Relaxed surfaces of ScNbN2 (P63/mmc)

Miller indices refer to the conventional cell with roughly a = 3.1 Å, c = 10.6 Å. A slab's termination, or an adsorbate's site, needn't be the most stable one. Unless it was free, the lattice is the bulk crystal's, which may come from another functional.

A (10-10) slab (16 N, 8 Nb and 8 Sc atoms), relaxed in r2SCAN:
32
Lattice="3.0685 0 0 0 10.5915 0 0 0 26.4153" pbc="T T F"
Nb 1.534 7.944 7.689
N 0 6.599 8.352
N 0 9.289 8.352
Sc 1.534 5.319 9.239
Sc 1.534 10.569 9.239
N 0 1.284 10.108
N 0 4.012 10.108
Nb 0 7.944 10.162
Nb 1.534 2.648 10.934
N 1.534 6.596 11.005
N 1.534 9.291 11.005
Sc 0 0.002 11.881
Sc 0 5.294 11.881
N 1.534 1.318 12.732
N 1.534 3.978 12.732
Nb 1.534 7.944 12.814
Nb 0 2.648 13.601
N 0 6.613 13.683
N 0 9.274 13.683
Sc 1.534 5.298 14.534
Sc 1.534 10.589 14.534
N 0 1.3 15.41
N 0 3.996 15.41
Nb 0 7.944 15.482
Nb 1.534 2.648 16.253
N 1.534 6.58 16.308
N 1.534 9.307 16.308
Sc 0 0.023 17.176
Sc 0 5.273 17.176
N 1.534 1.303 18.063
N 1.534 3.993 18.063
Nb 0 2.648 18.726

A (20-21) slab (32 N, 16 Nb and 16 Sc atoms), relaxed in r2SCAN with the first 28 atoms held:
64
Lattice="3.0685 0 0 1.5342 21.349 0 0 0 27.2575" pbc="T T F"
N 1.534 19.17 11.405
Nb 1.534 7.11 11.678
Sc 3.068 15.102 11.787
Nb 3.068 1.745 11.897
N 1.534 11.034 12.17
N 3.068 5.669 12.39
Sc 3.068 20.357 12.447
N 1.534 13.695 12.504
N 3.068 8.33 12.723
Nb 1.534 17.619 12.996
Sc 1.534 4.262 13.106
Nb 3.068 12.254 13.216
N 3.068 0.194 13.488
N 3.068 16.179 13.708
N 3.068 2.855 13.822
Sc 1.534 9.517 13.765
N 3.068 18.839 14.042
Nb 3.068 6.779 14.314
Sc 1.534 14.771 14.424
Nb 1.534 1.414 14.534
N 3.068 10.703 14.807
N 1.534 5.339 15.026
N 3.068 13.364 15.14
Sc 1.534 20.026 15.083
N 1.534 7.999 15.36
Nb 3.068 17.288 15.633
Sc 3.068 3.931 15.743
Nb 1.534 11.924 15.852
N 3.068 8.786 7.747
Nb 1.534 18.256 7.948
Sc 1.534 10.036 8.443
N 3.068 16.834 8.436
N 3.068 19.511 8.776
Nb 3.068 7.502 9.147
Sc 1.534 15.441 9.165
N 3.068 11.325 9.542
N 1.534 5.997 9.678
Sc 1.534 20.668 9.829
N 3.068 14.042 9.876
N 1.534 8.671 10.126
Nb 3.068 17.944 10.39
Sc 3.068 4.648 10.467
Nb 1.534 12.572 10.528
N 1.534 0.496 10.879
Sc 3.068 9.86 11.134
N 1.534 16.499 11.059
N 1.534 3.205 11.216
N 3.068 21.203 16.134
N 1.534 15.838 16.311
N 1.534 2.541 16.476
Sc 3.068 9.164 16.498
N 1.534 18.533 16.654
Nb 1.534 6.353 16.837
Sc 3.068 14.436 17.033
Nb 3.068 1.091 17.144
N 1.534 10.409 17.466
N 3.068 5.027 17.675
Sc 3.068 19.712 17.701
N 1.534 13.071 17.793
Nb 3.068 11.658 18.287
Sc 1.534 3.619 18.375
N 1.534 20.875 18.761
N 3.068 2.198 19.098
Nb 1.534 0.78 19.583

A (10-11) slab (16 N, 8 Nb and 8 Sc atoms), relaxed in r2SCAN with the first 15 atoms held:
32
Lattice="3.0685 0 0 1.5342 10.9198 0 0 0 26.1724" pbc="T T F"
Nb 3.068 0.844 10.99
Sc 3.068 8.98 11.205
Nb 1.534 6.196 11.42
N 3.068 4.68 11.952
N 1.534 10.032 12.382
Sc 1.534 3.196 12.493
N 3.068 7.281 12.605
N 3.068 1.713 13.035
Nb 1.534 0.197 13.567
Sc 1.534 8.333 13.782
Nb 3.068 5.549 13.997
N 1.534 4.033 14.53
N 3.068 9.385 14.959
Sc 3.068 2.55 15.071
N 1.534 6.634 15.182
N 3.068 8.349 7.73
Sc 1.534 9.509 8.576
Nb 3.068 6.895 8.951
N 1.534 5.341 9.296
N 3.068 10.638 9.837
Sc 3.068 3.894 9.921
N 1.534 7.932 10.065
N 1.534 2.386 10.488
N 1.534 1.086 15.633
Nb 1.534 10.486 16.117
Nb 1.534 4.829 16.448
Sc 3.068 7.658 16.445
N 3.068 3.419 17.119
Sc 1.534 1.939 17.643
N 1.534 8.783 17.554
N 3.068 0.454 18.202
Nb 3.068 9.92 18.511

A (10-13) slab (40 N, 20 Nb and 20 Sc atoms), relaxed in r2SCAN:
80
Lattice="6.1369 0 0 1.5342 13.2565 0 0 0 25.5158" pbc="T T F"
Sc 1.534 13.225 7.584
N 4.603 10.763 8.159
N 1.534 11.155 8.166
N 3.07 4.232 8.375
Nb 1.488 2.678 8.499
Nb 4.648 2.679 8.499
N 6.134 4.247 8.46
Sc 1.538 5.877 8.508
Sc 4.598 5.891 8.504
N 3.037 7.474 8.535
N 6.168 7.472 8.528
Nb 1.534 9.042 8.813
Nb 4.603 9.023 8.816
N 1.495 0.552 8.911
N 4.642 0.552 8.911
Sc 3.121 11.655 9.443
Sc 6.084 11.655 9.443
N 3.052 9.538 10.246
N 6.153 9.537 10.245
Nb 3.068 1.022 10.417
Nb 6.137 1.044 10.473
N 1.53 2.666 10.559
N 4.607 2.667 10.558
Sc 3.07 4.264 10.639
Sc 6.136 4.28 10.672
N 1.538 5.815 10.673
N 4.599 5.818 10.67
Nb 3.063 7.399 10.828
Nb 6.142 7.399 10.828
N 1.534 12.183 11.064
N 4.603 12.176 11.053
Sc 1.534 10.104 11.7
Sc 4.602 10.076 11.697
N 1.533 7.937 12.333
N 4.604 7.932 12.332
Nb 3.068 12.716 12.572
Nb 6.138 12.715 12.572
N 3.068 1.054 12.66
N 6.137 1.051 12.695
Sc 1.534 2.633 12.758
Sc 4.603 2.633 12.758
N 3.068 4.215 12.821
N 6.137 4.212 12.856
Nb 1.535 5.806 12.943
Nb 4.602 5.808 12.944
N 3.07 10.586 13.183
N 6.135 10.59 13.184
Sc 3.068 8.419 13.816
Sc 6.137 8.447 13.819
N 3.069 6.339 14.452
N 6.137 6.347 14.463
Nb 1.539 11.124 14.687
Nb 4.597 11.123 14.688
Sc 3.07 0.986 14.844
N 3.065 12.707 14.843
N 6.141 12.704 14.846
Sc 6.136 1.002 14.876
N 1.539 2.6 14.957
N 4.598 2.6 14.958
Nb 3.069 4.222 15.043
Nb 6.137 4.244 15.099
N 1.551 8.985 15.27
N 4.586 8.986 15.271
Sc 1.481 6.867 16.073
Sc 4.656 6.868 16.073
N 1.573 4.714 16.605
N 4.564 4.714 16.605
Nb 3.069 9.481 16.703
Nb 6.136 9.5 16.7
Nb 1.581 2.588 17.016
Nb 4.557 2.588 17.017
N 1.566 11.048 16.981
N 4.572 11.05 16.988
Sc 3.064 12.645 17.007
Sc 6.142 12.631 17.012
N 3.072 1.019 17.056
N 6.135 1.034 17.141
N 3.069 7.368 17.35
N 6.137 7.76 17.356
Sc 3.069 5.298 17.931
